Relaxed structures from a DFT study of an ordered monolayer of the alkene C6H12 (Si-H* + R-CH=CH2 → Si-CH2CH2R*, R = butyl) on Si(111), with one H on each top Si atom

They can include metastable forms, forms that only their symmetry keeps from distorting, and reference structures, such as a clean host or a free molecule. Many lattices were held, and may come from another functional. Learned potentials proposed many of the starting structures, and made any amorphous part.

A slab (12 C, 30 H and 18 Si atoms), relaxed in rev-vdW-DF2 with the first 9 atoms held:
60
Lattice="-5.7655 3.3287 0 -5.7655 -3.3287 0 0 0 36" pbc="T T F"
H -3.844 -2.219 1
H -5.766 1.11 1
H -1.922 1.11 1
Si -3.844 -2.219 2.496
Si -5.766 1.11 2.496
Si -1.922 1.11 2.496
Si -7.687 0 3.28
Si -3.844 0 3.28
Si 0 0 3.28
Si -11.526 0.002 5.636
Si -7.687 -0.012 5.632
Si -3.856 -0.004 5.642
Si -7.686 2.213 6.392
Si -3.842 2.217 6.437
Si -5.776 -1.116 6.459
Si -1.889 -1.071 8.729
Si -9.577 -1.079 8.798
Si -5.768 -1.066 8.832
Si -3.809 -2.174 9.537
Si -1.922 1.108 9.606
Si -5.742 1.175 9.59
H -9.54 1.144 11.053
H -3.252 0.471 11.544
C -2.167 0.658 11.461
C -5.833 0.974 11.494
H -1.713 -0.341 11.574
H -5.36 -0.009 11.686
H -6.909 0.808 11.696
H -4.202 2.087 12.426
H -5.713 2.965 12.419
H -7.923 -0.781 12.546
C -5.289 1.957 12.541
C -7.471 -1.787 12.618
H -6.378 -1.63 12.559
C -5.615 1.4 13.931
H -1.626 -0.093 14.023
H -5.197 0.376 13.998
H -3.142 0.78 14.039
C -2.051 0.924 13.973
H -6.712 1.258 13.999
H -6.233 -1.452 15.104
H -9.824 -0.973 15.11
H -7.755 -0.569 15.126
C -5.148 2.197 15.15
H -5.591 3.205 15.143
C -7.33 -1.591 15.171
H -5.068 0.452 16.406
H -6.613 1.283 16.444
C -5.521 1.46 16.44
H -1.511 0.07 16.534
C -1.92 1.092 16.509
H -3.011 0.964 16.567
C -7.192 -1.448 17.721
H -6.095 -1.345 17.711
H -9.819 -0.889 17.732
H -7.613 -0.429 17.734
C -5.116 2.158 17.738
H -5.693 3.076 17.904
H -5.281 1.501 18.608
H -7.476 -1.938 18.666

A slab (12 C, 30 H and 18 Si atoms), relaxed in rev-vdW-DF2 with the first 9 atoms held:
60
Lattice="-5.7655 3.3287 0 -5.7655 -3.3287 0 0 0 36" pbc="T T F"
H -3.844 -2.219 1
H -5.766 1.11 1
H -1.922 1.11 1
Si -3.844 -2.219 2.496
Si -5.766 1.11 2.496
Si -1.922 1.11 2.496
Si -7.687 0 3.28
Si -3.844 0 3.28
Si 0 0 3.28
Si -11.524 -0.001 5.633
Si -7.682 -0.006 5.633
Si -3.851 0.003 5.644
Si -9.601 -1.101 6.441
Si -5.769 -1.121 6.445
Si -7.686 2.217 6.401
Si -7.684 2.212 8.744
Si -9.584 -1.089 8.804
Si -5.769 -1.145 8.809
Si -5.753 1.102 9.505
Si -3.814 -2.191 9.607
Si -1.937 1.065 9.592
H -5.76 1.116 11.011
C -3.803 -2.045 11.529
C -2.073 0.989 11.51
H -7.535 -0.218 11.56
H -11.278 -0.027 11.66
H -3.149 0.903 11.743
H -4.26 -1.069 11.778
H -6.121 -1.144 11.919
H -1.618 0.057 11.883
H -8.53 1.35 11.897
H -9.767 -0.803 12.025
C -7.197 -1.095 12.132
C -10.326 0.129 12.191
C -7.394 -0.798 13.642
H -7.927 0.16 13.748
C -10.619 0.271 13.682
H -6.637 2.358 13.754
H -5.401 -2.123 13.867
H -5.16 1.47 14.028
H -6.409 -0.604 14.1
H -3.365 1.314 14.058
H -9.68 0.377 14.249
H -1.857 0.492 14.341
C -5.654 2.431 14.259
C -8.118 -1.864 14.461
C -5.846 2.562 15.77
C -8.22 -1.524 15.95
H -7.668 1.386 15.929
H -0.552 0.202 15.99
H -8.715 -0.546 16.06
H -4.087 0.384 16.248
H -6.181 0.46 16.184
H -4.862 2.607 16.256
H -7.208 -1.378 16.367
C -6.661 1.43 16.373
C -3.19 0.747 16.773
H -2.556 -0.126 16.968
H -6.775 1.535 17.465
H -3.513 1.145 17.749

A slab (12 C, 30 H and 18 Si atoms), relaxed in rev-vdW-DF2 with the first 9 atoms held:
60
Lattice="-5.7655 3.3287 0 -5.7655 -3.3287 0 0 0 36" pbc="T T F"
H -3.844 -2.219 1
H -5.766 1.11 1
H -1.922 1.11 1
Si -3.844 -2.219 2.496
Si -5.766 1.11 2.496
Si -1.922 1.11 2.496
Si -7.687 0 3.28
Si -3.844 0 3.28
Si 0 0 3.28
Si -11.524 0 5.635
Si -7.684 -0.01 5.634
Si -3.855 0.007 5.64
Si -5.767 -1.119 6.449
Si -1.927 -1.111 6.387
Si -9.603 -1.102 6.451
Si -1.948 -1.102 8.723
Si -9.602 -1.083 8.82
Si -5.784 -1.13 8.816
Si -5.79 1.124 9.501
Si -3.829 -2.184 9.616
Si -1.945 1.07 9.6
H -5.831 1.157 11.007
C -3.68 -2.122 11.541
C -1.903 0.9 11.519
H -6.015 -1.072 11.61
H -9.737 -0.923 11.722
H -1.404 -0.059 11.74
H -8.369 1.275 11.781
H -4.115 -1.174 11.908
H -7.545 -0.337 11.932
H -2.936 0.781 11.892
H -11.169 0.007 12.042
C -6.954 -1.233 12.159
C -10.086 -0.006 12.224
C -6.621 -1.244 13.675
C -9.839 -0.162 13.723
H -5.526 -1.228 13.793
H -4.265 1.002 13.806
H -8.758 -0.165 13.922
H -6.947 -0.288 14.12
H -1.056 -0.025 14.1
H -5.771 1.843 14.073
H -10.227 0.71 14.273
C -4.692 1.893 14.306
H -2.515 0.882 14.381
C -7.191 -2.397 14.499
C -4.484 1.8 15.818
C -6.84 -2.306 15.986
H -4.593 -0.366 15.998
H -3.41 1.874 16.04
H -5.745 -2.245 16.091
H -6.14 0.461 16.238
H -7.252 2.228 16.298
H -4.936 2.679 16.298
H -7.218 -1.354 16.398
C -5.061 0.533 16.431
C -1.617 -0.14 16.82
H -2.689 -0.025 17.022
H -4.917 0.498 17.523
H -1.104 -0.215 17.792

A slab (12 C, 32 H and 24 Si atoms), relaxed in rev-vdW-DF2 with the first 12 atoms held:
68
Lattice="7.6873 0 0 3.8437 6.6574 0 0 0 36" pbc="T T F"
H 1.922 1.11 1
H 5.766 1.11 1
H 3.844 4.438 1
H 7.687 4.438 1
Si 1.922 1.11 2.496
Si 5.766 1.11 2.496
Si 3.844 4.438 2.496
Si 7.687 4.438 2.496
Si 0 0 3.28
Si 3.844 0 3.28
Si 1.922 3.329 3.28
Si 5.766 3.329 3.28
Si 7.68 0.002 5.641
Si 5.773 3.323 5.631
Si 9.601 3.332 5.641
Si 7.697 6.655 5.631
Si 3.843 2.22 6.401
Si 5.769 5.548 6.392
Si 7.687 2.217 6.457
Si 9.61 5.546 6.46
Si 3.86 2.208 8.743
Si 5.778 5.541 8.731
Si 7.682 2.228 8.829
Si 9.602 5.55 8.833
Si 1.942 1.094 9.517
Si 3.872 4.427 9.514
Si 5.753 1.119 9.605
Si 7.66 4.453 9.607
H 2.018 1.03 11.024
H 3.986 4.401 11.019
C 5.566 1.203 11.508
C 7.547 4.483 11.521
H 9.22 3.121 11.743
H 4.712 0.551 11.775
H 5.239 2.23 11.762
H 6.732 3.8 11.824
H 7.235 5.493 11.847
H 9.647 4.815 11.906
H 7.636 1.5 12.095
H 10.994 6.468 12.054
C 8.871 4.078 12.176
C 6.797 0.822 12.335
C 8.849 3.934 13.697
C 6.527 0.869 13.839
H 2.644 2.366 13.807
H 3.323 3.993 13.811
H 8.024 3.262 14.001
H 5.633 0.258 14.069
H 6.261 1.905 14.126
C 2.491 3.384 14.219
H 8.632 4.914 14.165
H 0.932 0.935 14.403
H 4.064 5.978 14.45
C 7.703 0.383 14.687
C 2.6 3.338 15.742
H 4.778 3.241 15.829
H 3.982 1.654 15.86
H 10.206 4.364 16.143
C 7.466 0.531 16.19
C 3.902 2.695 16.218
H 1.737 2.783 16.153
H 7.325 1.602 16.431
H 6.514 0.037 16.46
H 1.876 0.439 16.787
H 4.879 5.532 16.845
C 4.76 6.612 17.032
H 3.975 2.68 17.316
H 0.737 0.091 18.109

A slab (12 C, 32 H and 24 Si atoms), relaxed in rev-vdW-DF2 with the first 12 atoms held:
68
Lattice="-3.8437 6.6574 0 -5.7655 -3.3287 0 0 0 36" pbc="T T F"
H -3.844 -2.219 1
H -5.766 1.11 1
H -1.922 1.11 1
H -3.844 4.438 1
Si -3.844 -2.219 2.496
Si -5.766 1.11 2.496
Si -1.922 1.11 2.496
Si -3.844 4.438 2.496
Si -3.844 0 3.28
Si 0 0 3.28
Si -5.766 3.329 3.28
Si -1.922 3.329 3.28
Si -5.764 -3.326 5.635
Si -3.843 0.001 5.637
Si -5.772 3.328 5.64
Si -1.925 3.325 5.64
Si -5.761 -1.107 6.435
Si -1.916 -1.105 6.429
Si -7.693 2.215 6.436
Si -3.851 2.219 6.434
Si -5.746 -1.097 8.794
Si -7.68 2.196 8.794
Si -3.859 2.231 8.792
Si -5.738 5.555 8.785
Si -1.919 1.132 9.534
Si -7.658 4.431 9.532
Si -5.761 1.108 9.613
Si -3.839 4.435 9.611
H -1.922 1.164 11.044
H -7.613 4.44 11.041
C -5.968 1.11 11.515
C -3.964 4.321 11.519
H -6.873 0.498 11.705
H -4.984 3.94 11.726
H -6.239 2.142 11.8
H -0.551 -0.244 11.906
H -3.271 3.532 11.87
H -4.532 -0.422 12.06
H -8.471 2.646 12.155
H -3.929 1.224 12.27
C -3.74 5.617 12.304
C -4.825 0.589 12.394
C -4.013 5.46 13.8
C -5.215 0.529 13.879
H -6.143 2.496 13.941
H -5.022 5.027 13.941
H -6.139 -0.073 13.977
H -0.797 0.842 14.124
H -3.301 4.727 14.23
H -4.84 -2.759 14.418
H -4.432 -0.018 14.439
C -5.426 1.895 14.533
H -4.472 2.457 14.518
C -0.078 0.122 14.565
H -6.918 1.28 15.969
C -5.943 1.803 15.97
C -0.363 -0.022 16.06
H -6.758 3.825 16.053
H -1.352 -0.499 16.191
H -6.857 -1.326 16.407
H -3.471 5.939 16.505
H -5.259 1.171 16.567
C -6.09 3.169 16.637
H -5.119 -1.53 16.717
H -5.115 3.677 16.714
C -6.101 -2.021 16.81
H -6.507 3.086 17.653
H -6.308 -2.156 17.883

A slab (12 C, 32 H and 24 Si atoms), relaxed in rev-vdW-DF2 with the first 12 atoms held:
68
Lattice="7.6873 0 0 3.8437 6.6574 0 0 0 36" pbc="T T F"
H 1.922 1.11 1
H 5.766 1.11 1
H 3.844 4.438 1
H 7.687 4.438 1
Si 1.922 1.11 2.496
Si 5.766 1.11 2.496
Si 3.844 4.438 2.496
Si 7.687 4.438 2.496
Si 0 0 3.28
Si 3.844 0 3.28
Si 1.922 3.329 3.28
Si 5.766 3.329 3.28
Si 7.68 0.006 5.642
Si 5.774 3.323 5.63
Si 9.602 3.335 5.642
Si 7.695 6.652 5.63
Si 3.844 2.217 6.394
Si 5.765 5.546 6.394
Si 7.688 2.221 6.461
Si 9.61 5.55 6.461
Si 3.853 2.213 8.733
Si 5.775 5.542 8.733
Si 7.678 2.234 8.836
Si 9.6 5.563 8.835
Si 1.941 1.095 9.512
Si 3.863 4.423 9.512
Si 5.742 1.136 9.611
Si 7.663 4.466 9.611
H 2.038 1.017 11.016
H 3.96 4.346 11.016
C 5.623 1.201 11.525
C 7.544 4.53 11.525
H 4.572 1.002 11.813
H 8.242 2.513 11.844
H 6.493 4.329 11.813
H 10.161 5.84 11.845
H 7.605 0.374 11.854
H 5.837 2.234 11.854
H 9.527 3.707 11.856
H 7.755 5.564 11.854
C 6.566 0.2 12.196
C 8.488 3.53 12.196
C 6.548 0.187 13.725
C 8.469 3.518 13.725
H 1.54 1.498 13.789
H 3.467 4.826 13.788
H 2.784 2.732 13.964
H 4.708 6.062 13.963
H 6.801 1.189 14.118
H 7.441 3.303 14.079
H 8.723 4.519 14.119
H 9.364 6.63 14.079
C 1.753 2.47 14.275
C 3.677 5.799 14.273
H 2.499 0.256 15.767
C 1.709 2.286 15.79
H 4.421 3.582 15.769
C 3.634 5.614 15.789
H 5.655 4.826 16.045
H 3.729 1.5 16.054
H 8.367 2.018 16.09
H 10.292 5.345 16.09
C 2.687 1.216 16.273
H 1.927 3.247 16.289
C 4.614 4.544 16.271
H 3.851 6.575 16.288
H 2.608 1.044 17.358
H 4.541 4.377 17.357

A slab (12 C, 34 H and 30 Si atoms), relaxed in rev-vdW-DF2 with the first 15 atoms held:
76
Lattice="-7.6874 6.6574 0 -5.7655 -3.3287 0 0 0 36" pbc="T T F"
H -3.844 -2.219 1
H -9.609 1.11 1
H -5.766 1.11 1
H -1.922 1.11 1
H -7.687 4.438 1
Si -3.844 -2.219 2.496
Si -9.609 1.11 2.496
Si -5.766 1.11 2.496
Si -1.922 1.11 2.496
Si -7.687 4.438 2.496
Si -7.687 0 3.28
Si -3.844 0 3.28
Si 0 0 3.28
Si -9.609 3.329 3.28
Si -5.766 3.329 3.28
Si -5.769 -3.323 5.637
Si -7.687 0.01 5.639
Si -3.845 -0.006 5.638
Si -9.598 3.322 5.634
Si -5.77 3.325 5.636
Si -5.772 -1.103 6.442
Si -11.526 2.223 6.407
Si -3.841 2.22 6.414
Si -9.606 5.539 6.421
Si -7.681 2.221 6.468
Si -5.781 -1.095 8.805
Si -11.537 2.215 8.752
Si -7.668 2.223 8.845
Si -3.851 2.215 8.763
Si -9.599 5.52 8.774
Si -3.855 -2.226 9.529
Si -9.62 1.105 9.542
Si -1.94 1.079 9.53
Si -5.735 1.118 9.625
Si -7.667 4.454 9.6
H -3.883 -2.227 11.04
H -1.995 1.002 11.035
H -9.694 1.072 11.052
C -5.628 1.144 11.539
C -7.544 4.66 11.497
H -7.623 5.749 11.686
H -7.567 0.186 11.757
H -4.576 0.965 11.833
H -6.519 4.377 11.807
H -6.191 -0.903 11.915
H -5.877 2.167 11.88
H -9.595 4.13 11.945
C -6.55 0.108 12.187
H -8.447 2.823 12.241
C -8.586 3.917 12.338
H -11.276 3.5 13.36
C -6.668 0.182 13.709
H -8.605 -0.778 13.776
C -8.517 4.317 13.812
H -7.239 -1.891 13.896
H -8.624 5.418 13.88
H -7.039 1.181 14.01
H -3.413 -1.57 14.118
C -7.606 -0.903 14.241
H -5.665 0.068 14.165
H -7.508 4.085 14.202
C -11.019 3.999 14.312
H -9.442 2.564 14.705
C -9.576 3.664 14.705
H -5.372 -2.85 15.074
C -12.027 3.595 15.387
H -11.96 2.517 15.608
H -9.407 3.993 15.747
C -7.758 -0.93 15.761
H -3.866 1.282 15.789
H -2.413 0.268 15.942
H -8.195 0.027 16.102
H -6.758 -0.995 16.227
C -2.859 1.233 16.237
H -11.838 4.139 16.327
H -2.976 1.229 17.33

A slab (12 C, 34 H and 30 Si atoms), relaxed in rev-vdW-DF2 with the first 15 atoms held:
76
Lattice="-7.6874 6.6574 0 -5.7655 -3.3287 0 0 0 36" pbc="T T F"
H -3.844 -2.219 1
H -9.609 1.11 1
H -5.766 1.11 1
H -1.922 1.11 1
H -7.687 4.438 1
Si -3.844 -2.219 2.496
Si -9.609 1.11 2.496
Si -5.766 1.11 2.496
Si -1.922 1.11 2.496
Si -7.687 4.438 2.496
Si -7.687 0 3.28
Si -3.844 0 3.28
Si 0 0 3.28
Si -9.609 3.329 3.28
Si -5.766 3.329 3.28
Si -5.762 -3.317 5.636
Si -7.681 -0.007 5.638
Si -3.851 -0.001 5.638
Si -9.609 3.32 5.634
Si -5.767 3.331 5.639
Si -11.536 2.224 6.435
Si -7.685 2.211 6.428
Si -3.84 2.222 6.427
Si -9.605 5.546 6.396
Si -5.763 -1.107 6.47
Si -9.619 5.536 8.735
Si -5.755 -1.105 8.848
Si -11.544 2.233 8.794
Si -7.674 2.195 8.784
Si -3.846 2.218 8.783
Si -9.622 1.115 9.544
Si -1.93 1.082 9.543
Si -7.705 4.422 9.525
Si -5.743 1.127 9.62
Si -11.506 4.444 9.603
H -1.986 0.991 11.049
H -7.751 4.39 11.034
H -9.665 1.141 11.055
H -7.658 0.213 11.513
C -5.763 1.272 11.529
C -11.289 4.49 11.502
H -10.212 4.313 11.697
H -3.799 -1.132 11.841
H -6.03 2.323 11.757
H -4.746 1.118 11.934
H -11.907 2.463 11.95
H -5.511 -3.003 12.128
H -6.342 -0.7 12.233
C -6.777 0.315 12.172
C -12.12 3.489 12.308
H -9.238 -0.127 13.251
C -7.287 0.74 13.549
H -7.628 1.794 13.496
H -8.702 5.786 13.716
C -11.806 3.555 13.804
H -10.712 3.457 13.926
C -8.444 -0.138 14.024
H -8.103 -1.19 14.096
H -4.384 -2.098 14.191
H -6.471 4.81 14.244
H -6.462 0.718 14.286
C -6.734 5.81 14.643
C -8.258 5.935 14.718
H -0.832 0.311 15.021
H -5.261 2.785 15.005
H -9.376 1.349 15.283
C -9.05 0.295 15.359
H -8.633 3.903 15.412
H -12.092 2.513 15.672
C -8.867 4.941 15.705
C -4.469 2.752 15.77
H -9.961 5.036 15.762
H -4.165 1.698 15.883
H -8.272 0.268 16.144
H -4.91 3.08 16.724
H -8.459 5.097 16.717

A slab (12 C, 34 H and 30 Si atoms), relaxed in rev-vdW-DF2 with the first 15 atoms held:
76
Lattice="-7.6874 6.6574 0 -5.7655 -3.3287 0 0 0 36" pbc="T T F"
H -3.844 -2.219 1
H -9.609 1.11 1
H -5.766 1.11 1
H -1.922 1.11 1
H -7.687 4.438 1
Si -3.844 -2.219 2.496
Si -9.609 1.11 2.496
Si -5.766 1.11 2.496
Si -1.922 1.11 2.496
Si -7.687 4.438 2.496
Si -7.687 0 3.28
Si -3.844 0 3.28
Si 0 0 3.28
Si -9.609 3.329 3.28
Si -5.766 3.329 3.28
Si -5.762 -3.32 5.63
Si -7.687 0.004 5.641
Si -3.858 -0.005 5.639
Si -9.603 3.32 5.633
Si -5.775 3.322 5.642
Si -11.53 2.22 6.414
Si -3.84 2.219 6.418
Si -9.604 5.548 6.387
Si -5.778 -1.112 6.463
Si -7.692 2.214 6.471
Si -1.905 -1.088 8.723
Si -5.78 -1.118 8.84
Si -11.503 2.22 8.761
Si -3.811 2.232 8.766
Si -7.693 2.216 8.852
Si -11.495 4.449 9.502
Si -7.679 4.471 9.533
Si -9.623 1.095 9.624
Si -5.729 1.125 9.555
Si -1.938 1.078 9.623
H -11.408 4.471 11.004
H -7.691 4.544 11.042
H -5.678 1.151 11.063
C -2.15 0.851 11.52
C -9.932 0.956 11.51
H -5.235 4.002 11.566
H -3.245 0.816 11.674
H -1.785 -0.161 11.778
H -9.84 3.124 11.83
H -7.082 -0.486 11.916
H -9.378 0.084 11.901
H -7.5 2.209 12.14
H -5.289 -2.29 12.217
C -7.258 -1.438 12.448
C -9.655 2.19 12.391
C -5.937 -1.931 13.037
C -8.24 2.211 12.964
H -5.051 0.035 13.221
H -10.373 2.203 13.231
H -7.945 -1.188 13.278
H -8.09 4.342 13.32
H -3.197 -1.615 13.488
H -8.067 1.273 13.526
H -6.136 -2.815 13.674
H -5.819 3.302 13.728
C -5.191 -0.869 13.846
C -7.973 3.397 13.886
C -3.83 -1.347 14.354
C -6.584 3.36 14.526
H -5.816 -0.551 14.703
H -2.961 0.629 14.672
H -8.742 3.425 14.683
H -6.413 5.505 14.844
H -3.964 -2.279 14.932
H -6.479 2.428 15.112
C -3.113 -0.314 15.221
C -6.312 4.569 15.418
H -2.125 -0.673 15.549
H -5.298 4.546 15.846
H -3.701 -0.079 16.123
H -7.03 4.614 16.254
